Relaxed surfaces of AlSnNb6 (Pm-3)

Miller indices refer to the conventional cell with roughly a = 5.2 Å. A slab's termination, or an adsorbate's site, needn't be the most stable one. Unless it was free, the lattice is the bulk crystal's, which may come from another functional.

A (100) slab (3 Al, 18 Nb and 3 Sn atoms), relaxed in PBEsol with the first 8 atoms held:
24
Lattice="5.2024 0 0 0 5.2024 0 0 0 29.044" pbc="T T F"
Nb 1.258 0 12.592
Nb 3.944 0 12.592
Sn 2.601 2.601 12.592
Nb 0 2.601 13.935
Al 0 0 15.194
Nb 2.601 1.258 15.194
Nb 2.601 3.944 15.194
Nb 0 2.601 16.452
Sn 2.601 2.601 7.226
Nb 1.258 0 7.636
Nb 3.944 0 7.636
Nb 0 2.601 8.586
Nb 2.601 1.278 9.956
Nb 2.601 3.925 9.956
Al 0 0 10.091
Nb 0 2.601 11.296
Nb 1.276 0 17.794
Nb 3.926 0 17.794
Sn 2.601 2.601 17.766
Nb 0 2.601 19.179
Al 0 0 20.366
Nb 2.601 1.335 20.356
Nb 2.601 3.868 20.356
Nb 0 2.601 21.575

A (100) slab (6 Al, 36 Nb and 6 Sn atoms), relaxed in PBEsol with the first 18 atoms held:
48
Lattice="7.3573 0 0 0 7.3573 0 0 0 30.3871" pbc="T T F"
Nb 1.839 1.839 12.592
Nb 5.518 5.518 12.592
Al 0 0 13.85
Nb 4.628 0.95 13.85
Nb 6.408 2.729 13.85
Al 3.679 3.679 13.85
Nb 0.95 4.628 13.85
Nb 2.729 6.408 13.85
Nb 1.839 1.839 15.109
Nb 5.518 5.518 15.109
Sn 3.679 0 16.452
Nb 6.468 0.89 16.452
Nb 4.568 2.789 16.452
Sn 0 3.679 16.452
Nb 2.789 4.568 16.452
Nb 0.89 6.468 16.452
Nb 1.839 1.839 17.795
Nb 5.518 5.518 17.795
Nb 1.839 1.839 7.462
Al 0.006 0.006 8.674
Nb 4.5 0.968 8.741
Nb 6.535 2.711 8.741
Al 3.673 3.673 8.674
Nb 0.968 4.5 8.741
Nb 2.711 6.535 8.741
Nb 5.518 5.518 9.797
Nb 1.839 1.839 9.899
Nb 6.445 0.883 11.221
Nb 4.591 2.796 11.221
Nb 2.796 4.591 11.221
Nb 0.883 6.445 11.221
Sn 7.345 3.691 11.298
Sn 3.691 7.345 11.298
Al 0.021 0.021 18.968
Al 3.658 3.658 18.968
Nb 4.612 0.95 19.112
Nb 6.424 2.729 19.112
Nb 0.95 4.612 19.112
Nb 2.729 6.424 19.112
Nb 1.839 1.839 20.437
Nb 5.518 5.518 20.353
Nb 6.403 0.823 21.452
Nb 4.632 2.856 21.452
Nb 2.856 4.632 21.452
Nb 0.823 6.403 21.452
Sn 3.596 0.082 21.882
Sn 0.082 3.596 21.882
Nb 5.518 5.518 22.786

A (111) slab (8 Al, 48 Nb and 8 Sn atoms), relaxed in PBEsol:
64
Lattice="7.3573 0 0 0 12.7431 0 0 0 26.7943" pbc="T T F"
Al 0.011 12.739 7.733
Nb 2.966 0.66 8.29
Nb 5.336 2.243 8.327
Nb 2.742 3.412 8.32
Nb 1.572 8.677 8.326
Nb 6.418 9.864 8.335
Nb 6.69 7.013 8.373
Sn 0.006 4.242 8.793
Sn 3.671 10.628 8.827
Nb 5.463 0.102 9.68
Nb 1.043 1.584 9.688
Nb 4.504 4.669 9.663
Nb 1.798 6.52 9.667
Nb 4.737 7.942 9.671
Nb 0.854 11.051 9.7
Al 3.678 2.113 10.565
Al 0 8.509 10.591
Nb 6.39 2.657 11.102
Nb 1.877 4.227 11.084
Nb 6.451 5.886 11.083
Nb 2.727 9.01 11.104
Nb 5.531 10.585 11.122
Nb 2.773 12.247 11.128
Sn 7.35 0.003 11.926
Sn 3.684 6.371 11.917
Nb 1.799 2.161 12.649
Nb 4.661 3.742 12.63
Nb 0.924 6.849 12.646
Nb 4.581 0.461 12.652
Nb 5.457 8.532 12.654
Nb 0.972 10.119 12.671
Al 0.005 4.252 13.388
Al 3.673 10.615 13.406
Nb 6.454 1.663 14.142
Nb 2.707 4.748 14.123
Nb 5.579 6.335 14.141
Nb 2.755 8.018 14.148
Nb 1.879 12.706 14.146
Nb 6.375 11.125 14.165
Sn 3.686 2.121 14.868
Sn 7.352 8.496 14.877
Nb 0.905 2.62 15.666
Nb 5.505 4.282 15.672
Nb 0.951 5.857 15.69
Nb 4.584 8.981 15.711
Nb 1.802 10.64 15.711
Nb 4.645 12.21 15.692
Al 0.001 0.011 16.229
Al 3.679 6.358 16.203
Nb 2.636 0.54 17.106
Nb 5.573 2.022 17.115
Nb 2.825 3.816 17.095
Nb 6.299 6.925 17.124
Nb 1.881 8.347 17.128
Nb 6.532 10.198 17.131
Sn 0.008 4.239 17.968
Sn 3.673 10.625 18.002
Nb 4.346 7.854 18.421
Nb 0.712 1.464 18.505
Nb 4.618 5.003 18.459
Nb 2.107 6.19 18.468
Nb 0.937 11.455 18.474
Nb 5.7 12.624 18.467
Al 3.667 2.128 19.062

A (211) slab (5 Al, 30 Nb and 5 Sn atoms), relaxed in PBEsol:
40
Lattice="7.3573 0 0 0 9.0108 0 0 0 24.372" pbc="T T F"
Nb 0.977 2.408 7.707
Nb 6.325 6.739 7.683
Sn 3.713 1.392 7.786
Nb 5.685 3.575 8.024
Al 3.659 5.891 8.068
Nb 1.804 8.053 8.051
Nb 6.592 0.81 8.573
Nb 0.802 5.243 8.567
Nb 2.693 3.713 9.513
Nb 4.605 8.213 9.47
Nb 1.801 0.757 9.989
Nb 5.552 5.197 9.996
Al 0.003 3.005 10.194
Sn 7.337 7.5 10.187
Nb 4.645 2.234 10.53
Nb 2.761 6.805 10.577
Nb 6.374 0.752 11.625
Nb 0.935 5.216 11.657
Nb 1.913 2.234 12.143
Al 3.679 0 12.186
Sn 3.679 4.505 12.186
Nb 5.444 6.776 12.229
Nb 6.422 3.795 12.715
Nb 0.983 8.258 12.747
Nb 4.596 2.206 13.795
Nb 2.713 6.777 13.842
Sn 0.02 1.51 14.185
Al 7.354 6.005 14.178
Nb 1.806 3.814 14.376
Nb 5.556 8.254 14.383
Nb 2.752 0.798 14.902
Nb 4.665 5.298 14.859
Nb 6.555 3.768 15.805
Nb 0.765 8.2 15.799
Nb 5.553 0.958 16.321
Al 3.698 3.12 16.304
Nb 1.673 5.436 16.348
Sn 3.644 7.619 16.586
Nb 1.032 2.272 16.689
Nb 6.381 6.603 16.665

A (210) slab (10 Al, 60 Nb and 10 Sn atoms), relaxed in PBEsol:
80
Lattice="5.2024 0 0 0 23.2657 0 0 0 26.4128" pbc="T T F"
Al 0 23.11 7.634
Sn 2.601 15.029 8.246
Sn 2.601 3.388 8.291
Nb 0 4.781 8.262
Nb 0 16.42 8.266
Nb 2.601 0.39 8.56
Nb 2.601 6.359 8.648
Nb 2.601 12.002 8.623
Nb 1.372 9.246 8.731
Nb 3.83 9.246 8.731
Nb 2.601 17.986 8.662
Nb 1.346 20.891 8.715
Nb 3.857 20.891 8.715
Nb 0 2.31 9.119
Nb 0 14.037 9.223
Al 0 6.993 9.847
Al 0 18.622 9.862
Nb 0 11.6 10.106
Nb 0 0.05 10.343
Nb 2.601 1.747 10.815
Nb 1.284 4.614 10.777
Nb 3.918 4.614 10.777
Nb 2.601 13.357 10.776
Nb 1.283 16.227 10.779
Nb 3.919 16.227 10.779
Nb 2.601 7.546 10.852
Nb 2.601 19.175 10.861
Sn 2.601 10.467 10.989
Sn 2.601 22.102 10.979
Nb 0 9.248 11.516
Nb 0 20.882 11.528
Al 0 2.343 12.027
Al 0 13.921 12.016
Nb 0 6.987 12.673
Nb 0 18.621 12.69
Nb 2.601 2.922 13.112
Nb 2.601 14.56 13.095
Nb 1.252 0.024 13.2
Nb 3.95 0.024 13.2
Sn 2.601 5.816 13.206
Nb 1.252 11.609 13.213
Nb 3.95 11.609 13.213
Sn 2.601 17.449 13.206
Nb 2.601 8.711 13.301
Nb 2.601 20.339 13.317
Nb 0 4.646 13.74
Nb 0 16.278 13.723
Al 0 9.29 14.386
Al 0 20.977 14.397
Nb 0 2.385 14.897
Nb 0 14.017 14.885
Sn 2.601 1.166 15.424
Sn 2.601 12.797 15.434
Nb 2.601 4.087 15.561
Nb 1.284 7.018 15.636
Nb 3.918 7.018 15.636
Nb 2.601 9.885 15.597
Nb 2.601 15.724 15.552
Nb 1.283 18.671 15.634
Nb 3.919 18.671 15.634
Nb 2.601 21.541 15.636
Nb 0 11.583 16.07
Nb 0 0.033 16.307
Al 0 4.64 16.565
Al 0 16.276 16.55
Nb 0 20.861 17.189
Nb 0 9.323 17.294
Nb 1.372 2.387 17.682
Nb 3.83 2.387 17.682
Nb 1.346 14.008 17.698
Nb 3.857 14.008 17.698
Nb 2.601 5.274 17.765
Nb 2.601 16.912 17.751
Nb 2.601 22.897 17.79
Nb 2.601 11.243 17.853
Sn 2.601 8.245 18.122
Nb 0 18.479 18.147
Nb 0 6.852 18.151
Sn 2.601 19.87 18.166
Al 0 11.789 18.779

A (201) slab (10 Al, 60 Nb and 10 Sn atoms), relaxed in PBEsol:
80
Lattice="5.2024 0 0 0 23.2657 0 0 0 26.4128" pbc="T T F"
Sn 2.601 1.202 7.394
Nb 2.601 19.859 8.129
Nb 2.601 8.239 8.153
Nb 0 0.792 8.572
Al 0 9.421 8.577
Al 0 21.068 8.598
Nb 1.229 3.412 8.741
Nb 3.974 3.412 8.741
Nb 0 6.644 8.677
Nb 0 12.434 8.677
Nb 0 18.285 8.657
Nb 1.203 15.022 8.767
Nb 3.999 15.022 8.767
Nb 2.601 22.075 9.142
Nb 2.601 10.416 9.202
Sn 2.601 17.448 9.634
Sn 2.601 5.823 9.658
Nb 2.601 12.863 10.204
Nb 2.601 1.173 10.312
Nb 0 5.229 10.83
Nb 1.263 8.163 10.849
Nb 3.94 8.163 10.849
Nb 0 11.116 10.833
Nb 0 16.837 10.802
Nb 1.255 19.77 10.846
Nb 3.947 19.77 10.846
Nb 0 22.736 10.85
Al 0 2.321 10.985
Al 0 13.95 11.015
Nb 2.601 3.509 11.455
Nb 2.601 15.159 11.457
Sn 2.601 22.073 12.044
Sn 2.601 10.489 12.059
Nb 2.601 5.875 12.625
Nb 2.601 17.508 12.612
Nb 1.27 1.143 13.184
Nb 3.932 1.143 13.184
Nb 0 4.131 13.228
Al 0 6.98 13.206
Nb 0 9.829 13.185
Nb 1.27 12.817 13.228
Nb 3.932 12.817 13.228
Nb 0 15.751 13.216
Al 0 18.613 13.206
Nb 0 21.474 13.197
Nb 2.601 8.084 13.788
Nb 2.601 19.717 13.801
Sn 2.601 3.47 14.354
Sn 2.601 15.152 14.369
Nb 2.601 10.45 14.958
Nb 2.601 22.067 14.955
Al 0 0.009 15.398
Al 0 11.638 15.428
Nb 0 2.843 15.58
Nb 1.263 5.797 15.564
Nb 3.94 5.797 15.564
Nb 0 8.731 15.583
Nb 0 14.489 15.562
Nb 1.255 17.455 15.567
Nb 3.947 17.455 15.567
Nb 0 20.388 15.611
Nb 2.601 12.786 16.101
Nb 2.601 1.097 16.209
Sn 2.601 8.137 16.755
Sn 2.601 19.777 16.779
Nb 2.601 3.544 17.211
Nb 2.601 15.15 17.271
Nb 1.203 22.203 17.646
Nb 3.999 22.203 17.646
Nb 0 1.525 17.735
Nb 0 7.315 17.736
Nb 1.229 10.547 17.672
Nb 3.974 10.547 17.672
Al 0 4.539 17.836
Nb 0 13.168 17.841
Al 0 16.157 17.815
Nb 0 18.94 17.756
Nb 2.601 5.721 18.26
Nb 2.601 17.366 18.283
Sn 2.601 12.757 19.019

A (221) slab (12 Al, 72 Nb and 12 Sn atoms), relaxed in PBEsol:
96
Lattice="11.6328 0 0 -4.6531 13.9594 0 0 0 25.1847" pbc="T T F"
Sn 1.178 0.409 7.354
Nb 8.198 5.947 7.729
Nb 5.739 12.858 7.672
Nb 8.145 0.498 8.081
Nb 5.857 7.464 8.092
Nb 5.652 4.741 8.376
Nb -2.718 11.701 8.39
Nb 3.226 11.69 8.396
Nb -0.291 4.62 8.469
Al 2.466 4.744 8.466
Al 0.061 11.723 8.471
Nb 10.395 1.487 8.818
Nb 8.073 8.483 8.858
Sn 3.469 8.877 9.042
Nb 3.401 0.29 9.133
Sn 5.799 1.922 9.05
Nb 8.196 3.825 9.122
Nb 5.84 10.795 9.149
Nb 1.04 7.236 9.164
Nb 1.202 2.337 9.532
Nb -1.143 9.323 9.604
Nb -1.714 6.212 9.929
Nb 4.223 6.187 9.986
Nb -4.095 13.166 9.974
Nb 1.864 13.162 9.987
Al 7.071 6.219 10.214
Al 4.702 13.204 10.201
Nb 1.124 10.009 10.434
Nb 3.493 3.055 10.464
Nb 8.162 1.725 10.838
Nb 1.121 5.333 10.822
Nb 5.848 8.699 10.819
Nb -1.229 12.312 10.832
Sn -1.149 3.496 10.927
Sn -3.478 10.488 10.915
Nb 5.854 3.903 11.244
Nb 3.508 10.876 11.241
Al 2.343 0.786 11.745
Nb 5.217 0.772 11.727
Nb 11.137 0.8 11.726
Nb 2.877 7.753 11.726
Nb 8.809 7.788 11.728
Al 0.014 7.759 11.77
Nb 8.132 4.581 12.184
Nb 5.797 11.562 12.169
Nb -1.109 10.24 12.541
Nb 1.242 3.261 12.554
Sn 3.501 5.05 12.597
Nb 5.762 6.821 12.644
Sn 1.153 12.012 12.588
Nb 3.411 13.8 12.631
Nb -1.144 5.499 13.015
Nb -3.479 12.48 13.001
Al 6.963 2.316 13.44
Al 4.639 9.303 13.414
Nb 4.089 2.33 13.458
Nb 9.802 2.302 13.459
Nb 1.776 9.308 13.459
Nb 7.477 9.273 13.457
Nb 1.146 6.186 13.943
Nb -1.201 13.158 13.941
Nb 1.144 1.377 14.347
Sn 8.131 6.574 14.27
Sn 5.802 13.565 14.258
Nb 5.882 4.749 14.353
Nb -1.195 8.363 14.366
Nb 3.533 11.729 14.362
Nb 5.813 0.048 14.721
Nb 3.529 7.052 14.75
Al -0.049 3.858 14.984
Al -2.418 10.842 14.971
Nb 2.789 3.9 15.198
Nb 8.748 3.896 15.21
Nb 0.431 10.875 15.199
Nb 6.367 10.85 15.256
Nb 5.796 7.739 15.58
Nb 8.105 0.765 15.653
Nb -1.186 6.266 16.035
Nb 3.613 9.825 16.02
Sn 3.507 1.18 16.134
Nb 5.905 2.812 16.052
Sn 1.184 8.185 16.143
Nb -3.543 13.237 16.063
Nb 8.213 8.578 16.326
Nb 10.544 1.615 16.367
Al 4.592 5.338 16.714
Al 2.187 12.317 16.718
Nb 4.944 12.441 16.716
Nb 1.427 5.371 16.789
Nb 7.372 5.361 16.795
Nb -0.998 12.321 16.809
Nb 1.161 2.604 17.103
Nb -1.204 9.598 17.093
Nb -1.085 4.203 17.513
Nb -3.545 11.114 17.455
Sn 8.128 2.693 17.831

A (312) slab (8 Al, 48 Nb and 8 Sn atoms), relaxed in PBEsol with the first 24 atoms held:
64
Lattice="9.0108 0 0 -3.0036 11.2384 0 0 0 25.5669" pbc="T T F"
Nb 2.228 6.616 11.202
Nb 3.779 9.399 11.225
Nb 0.775 2.033 11.561
Al 0 4.816 11.584
Sn 4.505 4.816 11.584
Nb -0.775 7.6 11.607
Nb 5.232 0.233 11.943
Nb 6.783 3.017 11.966
Nb 3.779 2.175 12.615
Nb -0.775 10.63 12.593
Nb 8.235 0.375 12.997
Nb 6.783 6.047 12.952
Sn 1.502 8.83 12.974
Al 6.007 8.83 12.974
Nb 2.228 4.247 13.333
Nb 3.779 7.031 13.356
Nb -0.775 3.405 13.983
Nb 0.775 6.188 14.006
Nb 3.779 10.06 14.342
Sn 1.502 1.605 14.365
Al 6.007 1.605 14.365
Nb 5.232 4.389 14.387
Nb -0.775 8.261 14.724
Nb 0.775 11.044 14.746
Sn 1.523 3.945 7.408
Al 5.82 4.06 7.616
Nb 6.673 1.454 7.672
Nb 5.174 6.996 7.711
Nb 3.659 2.037 7.824
Nb -0.578 10.677 8.039
Nb 5.113 9.754 8.546
Nb 0.861 1.324 8.576
Sn -1.427 7.994 8.735
Nb 3.705 5.309 8.825
Al 2.898 8.036 8.871
Nb 2.255 10.966 8.857
Nb -0.764 3.399 9.109
Nb 0.686 6.055 9.157
Nb 5.205 2.554 9.848
Nb 6.791 5.425 9.872
Nb 2.269 3.599 10.206
Nb 0.76 9.317 10.164
Al 3.029 0.834 10.302
Sn 7.533 0.8 10.265
Nb 5.214 7.445 10.514
Nb -2.2 10.253 10.479
Nb 5.231 7.397 15.482
Nb -2.22 10.242 15.502
Al 3.002 5.573 15.579
Nb 2.29 8.344 15.714
Nb 3.742 2.804 15.846
Sn -1.469 5.588 15.779
Nb 8.153 1.086 15.998
Nb 0.892 3.795 16.193
Nb 5.303 0.337 16.724
Nb 6.683 2.909 16.689
Nb 2.287 0.949 16.988
Nb 0.898 6.596 17.034
Al 0.195 9.539 17.056
Nb 5.136 5.134 17.291
Nb -2.097 8.027 17.271
Sn 4.518 9.722 17.266
Nb 3.499 7.034 17.842
Nb 2.626 4.349 17.966

A (321) slab (8 Al, 48 Nb and 8 Sn atoms), relaxed in PBEsol:
64
Lattice="9.0108 0 0 3.0036 11.2384 0 0 0 25.1852" pbc="T T F"
Nb 3.554 1.313 7.597
Sn 1.368 3.247 7.551
Nb 8.052 9.967 7.719
Nb 0.979 0.394 7.948
Al 5.929 3.198 7.935
Nb 2.451 5.913 7.959
Nb 8.087 4.999 8.183
Nb 6.667 7.911 8.247
Nb 3.654 8.448 8.788
Nb 5.237 5.88 8.895
Sn 10.548 10.406 8.982
Nb 8.283 2.015 9.13
Nb 9.829 7.48 9.107
Al 5.941 10.406 9.337
Nb 5.185 0.942 9.417
Nb 3.7 3.871 9.441
Nb 2.203 1.79 10.143
Nb 9.785 4.647 10.114
Nb 6.873 3.624 10.48
Nb 8.241 9.251 10.467
Al 3 6.404 10.601
Sn 7.519 6.449 10.582
Nb 5.202 8.197 10.843
Nb 3.697 11.081 10.848
Nb 6.772 0.584 11.535
Nb 11.241 8.982 11.507
Sn 4.532 2.41 11.877
Al 8.995 2.411 11.92
Nb 5.226 5.239 11.894
Nb 6.792 10.84 11.956
Nb 2.247 4.173 12.196
Nb 9.776 7.073 12.23
Nb 8.246 4.968 12.956
Nb 6.764 7.868 12.99
Nb 2.218 1.201 13.229
Nb 3.785 6.802 13.291
Sn 4.479 9.631 13.308
Al 9.027 9.63 13.265
Nb 8.246 0.219 13.65
Nb 6.78 3.059 13.679
Nb 5.313 0.96 14.337
Nb 3.809 3.845 14.342
Al 6.011 5.638 14.584
Sn 10.502 5.592 14.603
Nb 0.769 2.79 14.718
Nb 11.149 8.418 14.705
Nb 6.808 10.251 15.043
Nb 8.236 7.394 15.071
Nb 5.311 8.17 15.744
Al 3.07 1.635 15.849
Nb 3.826 11.099 15.769
Nb 8.192 4.561 16.078
Nb 9.739 10.026 16.055
Sn 7.473 1.635 16.203
Nb 3.774 6.161 16.29
Nb 5.357 3.593 16.398
Nb 2.344 4.13 16.939
Nb 9.935 7.042 17.003
Nb 5.028 0.409 17.238
Nb 6.56 6.128 17.226
Al 3.082 8.843 17.25
Nb 0.959 2.075 17.466
Sn 7.643 8.795 17.634
Nb 5.457 10.728 17.588
